Relaxed point defects in Ag2InAlTe4 (I-4)

Each is one defect in a periodic cell, named by the atoms that it adds and removes. Nearby atoms may have rearranged, and its site needn't be the most stable one. Unless it was free, the lattice is the bulk crystal's, which may come from another functional.

Pd in place of one Ag atom (Ag31Al16In16PdTe64, charge -1), relaxed in r2SCAN:
128
Lattice="0 -12.8946 -12.4654 -12.8946 0 -12.4654 12.8946 0 -12.4654" pbc="T T T"
Al 3.191 -12.841 -34.255
Te 1.624 -11.24 -32.874
In 0.06 -12.851 -31.198
Ag 3.201 -9.701 -31.179
Te -1.542 -11.206 -29.542
Te 4.886 -11.196 -29.537
Te 1.548 -8.135 -29.547
Al 0.004 -9.669 -28.07
Ag -9.676 -12.885 -28.025
Ag -3.213 -12.887 -28.04
Ag 9.669 -12.891 -28.025
Ag -3.23 -6.452 -28.035
Ag 3.212 -6.453 -28.042
Te -4.918 -11.221 -26.563
Te 1.528 -11.217 -26.562
Te 7.974 -11.215 -26.56
Te -1.52 -8.121 -26.564
Te 4.926 -8.117 -26.566
Te 1.532 -4.762 -26.56
Ag -6.457 -12.884 -24.917
Ag 12.867 -12.86 -24.89
In -3.223 -9.665 -24.937
In 3.232 -9.672 -24.936
In 9.715 -9.721 -24.888
Ag 6.46 -6.453 -24.916
Ag -6.453 -6.45 -24.924
Ag 0.006 -6.443 -24.929
In 3.218 -3.208 -24.913
Te -8.137 -11.355 -23.315
Te -1.671 -11.364 -23.307
Te 4.784 -11.363 -23.3
Te -4.778 -7.98 -23.3
Te 1.678 -7.978 -23.303
Te 8.14 -7.983 -23.311
Te -1.667 -4.912 -23.304
Te 4.783 -4.915 -23.301
Te 1.669 -1.513 -23.295
Te 11.319 -11.291 -23.212
Al 9.721 -12.866 -21.84
Ag -6.468 -9.675 -21.808
Ag 0.001 -9.671 -21.802
Ag 6.469 -9.668 -21.805
Pd 12.891 -9.665 -21.803
Al 9.707 -6.492 -21.792
Al -3.221 -6.444 -21.822
Al 3.232 -6.446 -21.815
Ag -6.447 -3.225 -21.813
Ag -0.002 -3.205 -21.798
Ag 6.445 -3.22 -21.786
Te 11.275 -8.092 -20.409
Te 1.7 -11.351 -20.326
Te -4.755 -11.345 -20.328
Te 8.165 -11.345 -20.332
Te -8.156 -7.997 -20.33
Te -1.693 -7.992 -20.325
Te 4.76 -7.997 -20.326
Te -4.745 -4.897 -20.329
Te 1.703 -4.892 -20.331
Te 8.16 -4.908 -20.337
Te -1.686 -1.53 -20.313
Te 4.74 -1.532 -20.333
In 6.463 -12.887 -18.71
Ag -3.225 -9.671 -18.688
Ag 3.234 -9.674 -18.687
Ag 9.711 -9.646 -18.723
In -6.458 -6.451 -18.708
In 12.842 -6.484 -18.734
In 0.009 -6.442 -18.691
In 6.466 -6.443 -18.697
Ag -9.678 -3.235 -18.697
Ag -3.214 -3.212 -18.695
Ag 3.236 -3.217 -18.691
Ag 9.672 -3.232 -18.691
In 6.438 -0.002 -18.693
Te -1.553 -11.199 -17.065
Te 4.905 -11.208 -17.068
Te 8.017 -8.15 -17.084
Te -4.896 -8.134 -17.071
Te 1.559 -8.142 -17.067
Te -7.999 -4.755 -17.066
Te -1.55 -4.752 -17.064
Te 4.904 -4.755 -17.071
Te 11.342 -4.755 -17.061
Te -4.891 -1.691 -17.068
Te 1.562 -1.691 -17.066
Te 8.005 -1.691 -17.071
Al -6.443 -9.677 -15.587
Al 0.003 -9.671 -15.568
Al 6.454 -9.663 -15.591
Ag -3.214 -6.455 -15.557
Ag 3.231 -6.447 -15.566
Al -6.445 -3.223 -15.584
Al 0.015 -3.222 -15.585
Al 6.454 -3.224 -15.585
Al 12.886 -3.221 -15.582
Ag 3.231 -0.002 -15.561
Te 1.532 -11.213 -14.083
Te -1.525 -8.129 -14.083
Te 4.93 -8.124 -14.103
Te -4.917 -4.771 -14.095
Te 1.527 -4.782 -14.087
Te 7.977 -4.773 -14.089
Te -7.972 -1.675 -14.096
Te -1.525 -1.681 -14.097
Te 4.93 -1.679 -14.089
Te 11.379 -1.66 -14.084
In -3.215 -3.232 -12.45
In 3.231 -3.235 -12.464
In 9.673 -3.211 -12.465
Ag 0.005 -0.004 -12.464
Ag 6.46 0 -12.456
In 3.185 -9.612 -12.427
Ag 0.035 -6.474 -12.432
Te -1.663 -4.93 -10.835
Te 4.767 -4.933 -10.834
Te -4.78 -1.529 -10.835
Te 1.673 -1.536 -10.839
Te 8.134 -1.519 -10.831
Te 1.578 -8.047 -10.75
Al 3.179 -6.477 -9.375
Al -3.226 0 -9.351
Al 3.226 -0.004 -9.356
Ag 0.005 -3.241 -9.333
Te 1.694 -4.915 -7.852
Te -1.695 -1.554 -7.865
Te 4.751 -1.551 -7.862
In -0.004 -0.003 -6.225
Te 1.557 -1.693 -4.601

Mg in place of one Al atom (Ag12Al5In6MgTe24, charge +1), loosely relaxed in r2SCAN:
48
Lattice="-9.671 3.2237 -6.2327 -3.2237 9.671 6.2327 3.2237 9.671 -6.2327" pbc="T T T"
Ag -6.443 12.856 -12.434
Ag -6.779 9.995 -9.77
Al -3.274 12.816 -9.234
Te -4.79 14.436 -7.854
Te -8.092 17.833 -7.901
Te -8.196 11.278 -7.846
Te -1.688 11.284 -7.809
In -6.536 12.903 -6.301
Ag -9.579 16.186 -6.295
In -0.016 12.873 -6.192
In -6.448 6.292 -6.092
Ag -3.16 9.703 -6.098
Te -4.676 17.851 -4.792
Te -4.982 11.203 -4.685
Te -8.191 14.434 -4.713
Te -7.965 8.135 -4.626
Te 1.575 11.198 -4.584
Te -1.607 14.613 -4.622
Te -7.93 21.001 -4.631
Te -4.915 4.648 -4.435
Te -1.535 8.199 -4.432
Mg -6.437 16.171 -3.725
Ag -2.924 12.498 -3.511
Ag -9.652 6.466 -3.151
Ag -3.198 6.392 -3.091
Al -6.433 9.671 -3.125
Ag -9.809 12.836 -3.118
Al -0.038 16.098 -3.098
Al 0.046 9.727 -3.032
Te -4.867 8.141 -1.697
Te -7.931 11.318 -1.732
Te -1.535 4.745 -1.589
Te -1.502 11.253 -1.572
Te -11.367 14.56 -1.608
Te -1.553 17.677 -1.629
Te -5.464 15.053 -1.291
Te -7.441 17.185 -1.265
Ag -6.41 6.455 -0.121
In -9.567 9.737 -0.113
Ag -0.037 6.404 0.045
In -3.228 9.666 -0.009
Ag -6.506 12.84 0.096
In -3.234 16.26 0.115
Te -1.736 7.933 1.617
Te -4.72 11.406 1.62
Te -1.69 14.381 1.556
Ag -6.373 9.766 3.13
Al -3.208 12.917 3.156

Mg in place of one Al atom (Ag32Al15In16MgTe64, charge -1), relaxed in r2SCAN:
128
Lattice="0 -12.8946 -12.4654 -12.8946 0 -12.4654 12.8946 0 -12.4654" pbc="T T T"
Ag 0.002 -9.664 -34.26
Te 1.689 -11.353 -32.789
In -0.062 -12.884 -31.168
Te -1.636 -11.257 -29.599
Te 1.64 -8.073 -29.598
Te 4.888 -11.191 -29.549
Ag -3.246 -12.892 -28.055
Al -6.424 -9.666 -28.053
Mg 0.006 -9.669 -28.054
Ag -9.661 -12.884 -28.04
Ag -3.219 -6.434 -28.034
Te 7.977 -11.216 -26.572
Te 1.529 -4.776 -26.554
Te 1.596 -11.298 -26.503
Te -4.911 -11.2 -26.547
Te 4.92 -8.133 -26.548
Te -1.58 -8.039 -26.501
Ag -6.436 -12.882 -24.929
Ag 6.446 -12.89 -24.938
In 3.229 -9.73 -24.929
In -3.219 -9.603 -24.93
Ag 6.447 -6.45 -24.931
Ag -0.005 -6.435 -24.896
In -3.219 -3.229 -24.934
Te -8.119 -11.362 -23.307
Te 4.811 -11.37 -23.274
Te 11.225 -11.361 -23.304
Te -1.68 -11.35 -23.314
Te -4.802 -7.967 -23.273
Te 1.693 -7.983 -23.314
Te 8.128 -7.968 -23.305
Te -1.675 -4.899 -23.281
Te 4.78 -4.911 -23.306
Te 1.676 -1.522 -23.308
Al -9.68 -12.882 -21.812
Al -3.212 -12.878 -21.828
Ag -6.448 -9.685 -21.801
Ag 0.005 -9.664 -21.823
Ag 6.453 -9.648 -21.804
Al 3.225 -6.455 -21.83
Al -3.236 -6.435 -21.816
Ag 0.021 -3.22 -21.809
Te 8.136 -11.352 -20.359
Te -8.128 -7.979 -20.358
Te -1.698 -1.572 -20.365
Te -4.743 -11.343 -20.327
Te 1.704 -11.342 -20.337
Te -1.692 -7.988 -20.338
Te 4.755 -7.989 -20.326
Te 11.214 -7.972 -20.325
Te -4.751 -4.884 -20.318
Te 1.707 -4.899 -20.334
Te 8.148 -4.893 -20.336
Te 4.753 -1.541 -20.331
In -6.446 -12.883 -18.693
In 0.014 -12.892 -18.702
In 6.458 -12.888 -18.703
Ag -9.66 -9.652 -18.729
Ag -3.216 -9.66 -18.698
Ag 3.232 -9.668 -18.695
Ag 9.668 -9.675 -18.736
In -12.826 -6.441 -18.701
In -6.454 -6.44 -18.701
In -0.003 -6.436 -18.702
In 6.458 -6.447 -18.693
Ag -9.668 -3.23 -18.686
Ag -3.215 -3.212 -18.691
Ag 3.219 -3.212 -18.692
Te -1.546 -11.198 -17.075
Te 4.907 -11.194 -17.073
Te -4.895 -8.135 -17.077
Te 1.555 -8.134 -17.077
Te 8.02 -8.139 -17.083
Te -7.996 -4.75 -17.062
Te 11.362 -4.757 -17.086
Te -1.551 -4.745 -17.067
Te 4.898 -4.746 -17.077
Te -4.898 -1.695 -17.072
Te 1.543 -1.678 -17.094
Te 8.007 -1.694 -17.08
Al -6.458 -9.662 -15.59
Al 0.004 -9.664 -15.59
Ag -9.659 -6.441 -15.57
Ag -3.229 -6.439 -15.575
Ag 3.224 -6.433 -15.575
Al -12.892 -3.233 -15.589
Al -6.447 -3.22 -15.592
Al 0.006 -3.196 -15.592
Al 6.454 -3.221 -15.587
Ag 3.235 -0.006 -15.576
Ag 9.673 -0.001 -15.577
Te 1.532 -11.211 -14.097
Te -1.524 -8.117 -14.1
Te 4.927 -8.114 -14.108
Te -4.921 -4.765 -14.095
Te 1.53 -4.755 -14.101
Te 7.977 -4.766 -14.107
Te -7.967 -1.668 -14.097
Te -1.523 -1.653 -14.098
Te 4.932 -1.673 -14.111
Te 11.372 -1.675 -14.099
Ag 0.002 -12.89 -12.463
In -3.224 -9.671 -12.467
In 3.233 -9.656 -12.467
Ag 0.012 -6.439 -12.468
Ag 6.459 -6.444 -12.472
In -9.673 -3.219 -12.471
In -3.213 -3.209 -12.477
In 3.23 -3.205 -12.47
Ag 0.015 -0.002 -12.434
Te -1.667 -4.912 -10.851
Te 4.79 -4.907 -10.859
Te 8.113 -1.531 -10.857
Te 1.677 -7.97 -10.838
Te -4.769 -1.525 -10.837
Te 1.682 -1.538 -10.818
Al -3.206 -6.444 -9.351
Al 3.234 -6.424 -9.365
Al 3.241 -0.004 -9.351
Al 9.668 -0.012 -9.365
Ag -6.445 -3.215 -9.342
Ag -0.017 -3.214 -9.347
Ag 6.448 -3.217 -9.343
Te 1.707 -4.863 -7.902
Te 4.756 -1.554 -7.851
Te -1.697 -1.54 -7.862
Ag -3.21 -3.231 -6.226
Te 1.561 -1.69 -4.602

Cd in place of one In atom (Ag12Al6CdIn5Te24, charge -1), relaxed in r2SCAN:
48
Lattice="-9.671 3.2237 -6.2327 -3.2237 9.671 6.2327 3.2237 9.671 -6.2327" pbc="T T T"
Ag -6.482 9.686 -9.358
Te -4.763 8.027 -7.856
Te -8.152 11.338 -7.865
Te -1.702 11.345 -7.877
Te -4.74 14.444 -7.866
Te -8.132 17.783 -7.862
Ag -9.657 9.67 -6.251
In -6.449 6.47 -6.23
Ag -3.243 9.703 -6.218
Ag 3.217 9.664 -6.22
Cd -6.447 12.891 -6.224
In -0.012 12.878 -6.228
Ag -9.642 16.116 -6.205
Ag -3.232 16.09 -6.228
Te -4.884 4.749 -4.634
Te -7.992 8.152 -4.588
Te -1.571 8.151 -4.614
Te -4.893 11.196 -4.573
Te 1.536 11.192 -4.59
Te -8.005 14.592 -4.581
Te -1.554 14.573 -4.581
Te -4.91 17.63 -4.595
Te -7.987 21.039 -4.594
Al -6.452 3.269 -3.106
Ag -9.648 6.421 -3.122
Ag -3.237 6.45 -3.132
Al 0.005 9.628 -3.092
Al -6.399 9.673 -3.111
Ag -9.666 12.912 -3.108
Ag -3.226 12.859 -3.099
Al -6.499 16.112 -3.112
Al 0.002 16.108 -3.103
Te -1.543 4.771 -1.626
Te -4.915 8.097 -1.598
Te -7.969 11.208 -1.63
Te -1.502 11.215 -1.61
Te -11.381 14.574 -1.614
Te -4.918 14.58 -1.641
Te -1.533 17.667 -1.627
In -9.664 9.672 0.009
In -3.2 9.659 -0.001
Ag -6.426 12.884 -0.021
In -3.246 16.122 0.009
Te -1.663 7.965 1.648
Te -4.767 11.353 1.628
Te -1.69 14.418 1.62
Ag -6.462 9.665 3.097
Al -3.23 12.897 3.123

Cd in place of one In atom (Ag12Al6CdIn5Te24, charge +1), loosely relaxed in r2SCAN:
48
Lattice="-9.671 3.2237 -6.2327 -3.2237 9.671 6.2327 3.2237 9.671 -6.2327" pbc="T T T"
Al -3.368 12.74 -9.524
Ag -6.324 9.635 -9.432
Te -7.478 11.9 -8.13
Te -5.402 13.933 -8.147
Te -1.788 11.336 -7.964
Te -8.165 17.726 -7.948
Te -4.738 8.063 -7.765
In -6.436 6.428 -6.26
Ag -3.1 9.647 -6.205
Ag -9.669 16.212 -6.198
Cd -6.433 12.9 -5.526
Te 1.482 11.31 -4.899
Te -8.02 20.923 -4.876
Te -4.984 4.728 -4.559
Te -1.602 14.502 -4.551
Te -4.999 17.657 -4.563
Te -7.89 8.097 -4.534
Te -1.445 8.175 -4.523
Te -4.722 11.074 -4.459
Te -8.13 14.72 -4.443
Ag -9.772 6.463 -3.334
Ag -3.246 6.479 -3.203
Al 0.117 9.852 -3.228
Al -0.03 16.097 -3.136
Al -6.371 9.663 -3.042
Ag -9.672 12.875 -3.039
Al -6.497 16.137 -3.005
Ag -3.223 12.849 -2.94
Te -1.552 4.82 -1.733
Te -1.589 17.651 -1.705
Te -4.871 8.062 -1.601
Te -7.923 11.217 -1.621
Te -1.403 11.208 -1.567
Te -11.387 14.582 -1.625
Te -4.94 14.579 -1.561
In -3.364 3.329 -0.191
In -9.629 9.564 -0.159
In -3.165 9.655 -0.02
In -3.213 16.14 0.016
Ag -6.471 12.911 0.059
Ag -0.346 5.952 0.415
Ag -6.15 6.817 0.419
Te -4.733 11.359 1.595
Te -1.658 7.979 1.676
Te -1.67 14.479 1.673
Ag -6.467 9.707 3.028
Al -3.207 12.892 3.102
Ag -3.28 9.643 6.111

Sb in place of one Te atom (Ag12Al6In6SbTe23, charge +1), relaxed in r2SCAN+rVV10:
48
Lattice="-9.61 3.2033 -6.2004 -3.2033 9.61 6.2004 3.2033 9.61 -6.2004" pbc="T T T"
Ag -6.369 12.822 -12.349
Ag -6.739 9.94 -9.59
Al -3.222 12.757 -9.215
Te -8.072 17.675 -7.901
Te -1.695 11.207 -7.771
Te -4.747 14.366 -7.842
Te -8.195 11.264 -7.739
In -6.447 12.839 -6.265
In -6.368 6.261 -6.157
In -0.044 12.8 -6.156
Ag -3.175 9.641 -6.066
Te -4.755 17.662 -4.751
Te -8.041 14.505 -4.7
Te -7.879 8.068 -4.649
Te 1.552 11.142 -4.561
Te -4.937 11.161 -4.612
Te -1.605 14.551 -4.574
Te -7.914 20.866 -4.569
Te -4.856 4.624 -4.474
Te -1.508 8.132 -4.465
Al -6.259 15.965 -3.561
Ag -3.018 12.578 -3.344
Ag -9.569 6.438 -3.178
Ag -3.174 6.373 -3.117
Al -6.406 9.595 -3.102
Ag -9.626 12.825 -3.131
Al -0.024 16.049 -3.087
Ag -3.177 19.229 -3.06
Al 0.004 9.683 -3.03
Te -4.843 8.071 -1.676
Te -7.913 11.195 -1.684
Te -1.558 4.719 -1.589
Te -11.289 14.455 -1.637
Te -1.499 17.597 -1.583
Te -1.524 11.207 -1.538
Sb -5.36 14.79 -1.391
Te -7.339 17.048 -1.345
Ag -6.372 6.409 -0.111
In -9.626 9.656 -0.117
In -3.221 9.601 0.009
Ag -6.425 12.755 0.039
Ag -0.002 12.948 -0.041
In -3.262 16.079 -0.016
Ag -0.06 6.326 0.053
Te -1.669 7.925 1.619
Te -4.745 11.29 1.633
Te -1.699 14.342 1.609
Al -3.216 12.825 3.127

Sb in place of one Te atom (Ag32Al16In16SbTe63, charge -1), relaxed in r2SCAN+rVV10:
128
Lattice="0 -12.8134 -12.4008 -12.8134 0 -12.4008 12.8134 0 -12.4008" pbc="T T T"
Ag -0.001 -9.616 -34.087
Te 1.679 -11.273 -32.612
In -0.022 -12.808 -30.974
Ag 3.186 -9.605 -30.973
In 0.016 -6.416 -30.988
Te -1.582 -11.111 -29.403
Te 4.851 -11.135 -29.377
Te 1.532 -8.094 -29.367
Ag -3.183 -12.81 -27.893
Ag 3.183 -12.803 -27.887
Al 0.035 -9.678 -27.857
Al -6.401 -9.615 -27.901
Al 6.382 -9.595 -27.894
Ag -3.201 -6.409 -27.89
Ag 3.213 -6.447 -27.874
Al -0.002 -3.213 -27.9
Sb 1.476 -11.313 -26.46
Te -4.881 -11.156 -26.417
Te 7.911 -11.164 -26.425
Te -1.521 -8.06 -26.443
Te 4.886 -8.086 -26.384
Te 1.518 -4.764 -26.423
In 3.075 -9.73 -24.917
Ag -6.403 -12.812 -24.796
Ag 0.012 -12.788 -24.78
Ag 6.366 -12.8 -24.784
In -3.175 -9.602 -24.803
In 9.595 -9.618 -24.805
Ag -6.405 -6.409 -24.794
Ag 0.007 -6.441 -24.791
Ag 6.397 -6.416 -24.794
In -3.206 -3.207 -24.792
In 3.2 -3.213 -24.801
Ag -0.003 -0.002 -24.795
Te -8.063 -11.295 -23.18
Te -1.652 -11.295 -23.166
Te 4.736 -11.258 -23.179
Te 11.155 -11.292 -23.183
Te -4.753 -7.934 -23.182
Te 1.683 -7.943 -23.196
Te 8.059 -7.927 -23.179
Te -1.649 -4.895 -23.187
Te 4.755 -4.883 -23.177
Te 1.652 -1.523 -23.183
Al -3.207 -12.804 -21.705
Al 3.225 -12.807 -21.722
Ag -6.411 -9.606 -21.688
Ag 0.017 -9.595 -21.706
Ag 6.397 -9.605 -21.695
Al -3.205 -6.41 -21.705
Al 3.188 -6.42 -21.721
Ag -0.005 -3.207 -21.693
Ag 6.406 -3.201 -21.69
Al 3.197 -0.002 -21.695
Te -4.721 -11.264 -20.225
Te 1.689 -11.272 -20.228
Te 8.082 -11.27 -20.234
Te -8.099 -7.958 -20.215
Te -1.684 -7.958 -20.223
Te 4.717 -7.949 -20.221
Te 11.131 -7.947 -20.225
Te -4.725 -4.861 -20.223
Te 1.686 -4.863 -20.229
Te 8.092 -4.862 -20.221
Te -1.687 -1.548 -20.227
Te 4.727 -1.543 -20.218
In -6.408 -12.793 -18.591
In 0.005 -12.811 -18.604
Ag -3.204 -9.61 -18.597
Ag 3.202 -9.613 -18.599
Ag 9.593 -9.6 -18.619
In -6.408 -6.41 -18.593
In -0.003 -6.401 -18.605
In 6.399 -6.407 -18.599
Ag -9.608 -3.21 -18.588
Ag -3.204 -3.203 -18.597
Ag 3.211 -3.217 -18.61
Ag 9.608 -3.203 -18.594
In -6.404 -0.005 -18.601
Te -1.552 -11.136 -16.979
Te 4.858 -11.131 -16.981
Te -4.856 -8.097 -16.983
Te 1.549 -8.088 -16.983
Te 7.955 -8.087 -16.984
Te -7.965 -4.735 -16.971
Te -1.559 -4.731 -16.978
Te 4.857 -4.724 -16.977
Te 11.262 -4.725 -16.986
Te -4.852 -1.682 -16.974
Te 1.548 -1.708 -17.005
Te 7.951 -1.685 -16.983
Al -0.002 -9.609 -15.506
Ag -3.212 -6.411 -15.49
Ag 3.197 -6.401 -15.487
Al -6.409 -3.208 -15.507
Al -0.007 -3.197 -15.507
Al 6.409 -3.207 -15.491
Ag -9.61 -0.002 -15.491
Ag 9.601 -0.002 -15.486
Te 1.517 -11.157 -14.021
Te -1.52 -8.067 -14.018
Te 4.888 -8.064 -14.024
Te -4.902 -4.76 -14.022
Te 7.931 -4.759 -14.021
Te 1.517 -4.743 -14.019
Te -7.924 -1.658 -14.02
Te -1.515 -1.66 -14.005
Te 4.888 -1.654 -14.037
Te 11.293 -1.66 -14.02
In 3.203 -9.608 -12.396
Ag 0.001 -6.404 -12.396
In -3.209 -3.209 -12.415
In 3.198 -3.178 -12.397
Te 1.651 -7.927 -10.777
Te -1.656 -4.885 -10.783
Te 4.752 -4.884 -10.788
Te -4.751 -1.525 -10.782
Te 1.647 -1.532 -10.753
Te 8.048 -1.516 -10.792
Al -3.201 -6.408 -9.305
Al 3.207 -6.402 -9.3
Ag -0.01 -3.211 -9.276
Ag 6.402 -3.2 -9.291
Al 9.603 -0.007 -9.306
Te 1.687 -4.86 -7.82
Te 4.717 -1.553 -7.812
Te -1.691 -1.543 -7.817
Te 1.547 -1.686 -4.577

Sb in place of one Te atom (Ag32Al16In16SbTe63, atomic moments summing to 0.6 μB), relaxed in r2SCAN+rVV10:
128
Lattice="0 -12.8134 -12.4008 -12.8134 0 -12.4008 12.8134 0 -12.4008" pbc="T T T"
Te 1.68 -11.26 -32.626
In -0.035 -12.791 -31.014
In 6.384 -12.793 -30.984
Te -1.595 -11.098 -29.432
Te 1.54 -8.087 -29.381
Te 4.805 -11.12 -29.344
Ag -9.612 -12.809 -27.892
Ag -3.203 -12.79 -27.922
Ag 9.599 -12.804 -27.883
Al -0.008 -9.639 -27.907
Al 6.375 -9.587 -27.866
Ag 3.209 -6.427 -27.881
Sb 1.504 -11.271 -26.48
Te 7.907 -11.156 -26.417
Te -4.885 -11.149 -26.433
Te 4.867 -8.063 -26.376
Te -1.511 -8.043 -26.447
Te 1.518 -4.751 -26.429
In 3.094 -9.68 -24.86
Ag -6.404 -12.799 -24.805
Ag 6.373 -12.79 -24.774
Ag 12.809 -12.809 -24.796
In -3.188 -9.589 -24.832
In 9.598 -9.608 -24.8
Ag -6.4 -6.411 -24.798
Ag 0.009 -6.412 -24.793
Te -8.06 -11.288 -23.185
Te -1.617 -11.282 -23.223
Te 4.737 -11.256 -23.178
Te 11.153 -11.29 -23.184
Te -4.747 -7.938 -23.188
Te 1.666 -7.919 -23.181
Te 8.052 -7.919 -23.183
Te -1.653 -4.889 -23.19
Te 4.756 -4.864 -23.176
Te 1.648 -1.517 -23.184
Al -9.618 -12.805 -21.71
Al -3.188 -12.799 -21.718
Al 3.229 -12.792 -21.699
Ag -6.405 -9.606 -21.696
Ag 0.009 -9.591 -21.699
Ag 6.396 -9.594 -21.693
Ag 12.804 -9.607 -21.695
Al -3.202 -6.41 -21.71
Al 3.199 -6.399 -21.712
Ag -6.41 -3.2 -21.692
Ag -0.007 -3.203 -21.698
Te -4.723 -11.262 -20.224
Te 1.682 -11.261 -20.225
Te 8.076 -11.266 -20.24
Te -8.091 -7.956 -20.226
Te -1.689 -7.96 -20.222
Te 4.714 -7.945 -20.222
Te 11.126 -7.935 -20.238
Te -4.724 -4.863 -20.228
Te 1.681 -4.851 -20.225
Te 8.088 -4.846 -20.227
Te -1.695 -1.549 -20.235
Te 4.718 -1.529 -20.22
In 0.004 -12.803 -18.593
In 6.407 -12.811 -18.601
Ag -9.62 -9.596 -18.601
Ag -3.207 -9.607 -18.593
Ag 3.201 -9.607 -18.597
Ag 9.574 -9.578 -18.639
In -6.41 -6.403 -18.597
In -0.001 -6.406 -18.606
In 6.395 -6.394 -18.606
Ag -9.608 -3.204 -18.593
Ag -3.207 -3.203 -18.602
Ag 3.202 -3.199 -18.607
Te -1.558 -11.128 -16.977
Te 4.854 -11.128 -16.985
Te -4.878 -8.108 -16.981
Te 1.548 -8.086 -16.982
Te 7.95 -8.074 -16.99
Te -7.965 -4.729 -16.976
Te -1.567 -4.738 -16.986
Te 4.846 -4.715 -16.983
Te 11.256 -4.712 -16.992
Te -4.855 -1.682 -16.985
Te 1.521 -1.689 -17.015
Te 7.947 -1.668 -16.98
Al -0.004 -9.606 -15.504
Al 6.405 -9.603 -15.513
Ag -3.223 -6.418 -15.494
Ag 3.2 -6.403 -15.492
Ag 9.611 -6.401 -15.499
Al -6.411 -3.199 -15.51
Al -0.013 -3.213 -15.519
Al 6.413 -3.214 -15.505
Ag 3.19 -0.055 -15.488
Te -1.53 -1.65 -14.052
Te 1.515 -11.154 -14.023
Te -1.527 -8.062 -14.023
Te 4.888 -8.058 -14.026
Te 7.93 -4.756 -14.025
Te -4.892 -4.747 -14.027
Te 1.509 -4.748 -14.027
Te 4.904 -1.668 -14.018
Te 11.292 -1.65 -14.024
Te -7.922 -1.649 -14.023
In 3.202 -9.606 -12.403
Ag -6.411 -6.39 -12.388
Ag -0.005 -6.408 -12.399
In -9.614 -3.199 -12.405
In -3.212 -3.193 -12.404
In 3.206 -3.213 -12.405
In 9.606 -3.199 -12.398
Ag 0.029 -0.058 -12.399
Te 1.648 -7.926 -10.784
Te -1.654 -4.872 -10.793
Te 4.759 -4.891 -10.785
Te -4.752 -1.503 -10.784
Te 1.678 -1.532 -10.762
Te 8.044 -1.518 -10.791
Al -3.211 -6.391 -9.314
Al 3.2 -6.407 -9.308
Ag -6.408 -3.181 -9.287
Ag -0.013 -3.2 -9.282
Al 9.596 0 -9.313
Te 1.687 -4.852 -7.828
Te -1.686 -1.533 -7.82
Te 4.722 -1.549 -7.815
In -0.002 -6.401 -6.201
Ag -3.213 -3.186 -6.197
Te 1.551 -1.681 -4.581
Al -0.003 -3.2 -3.104
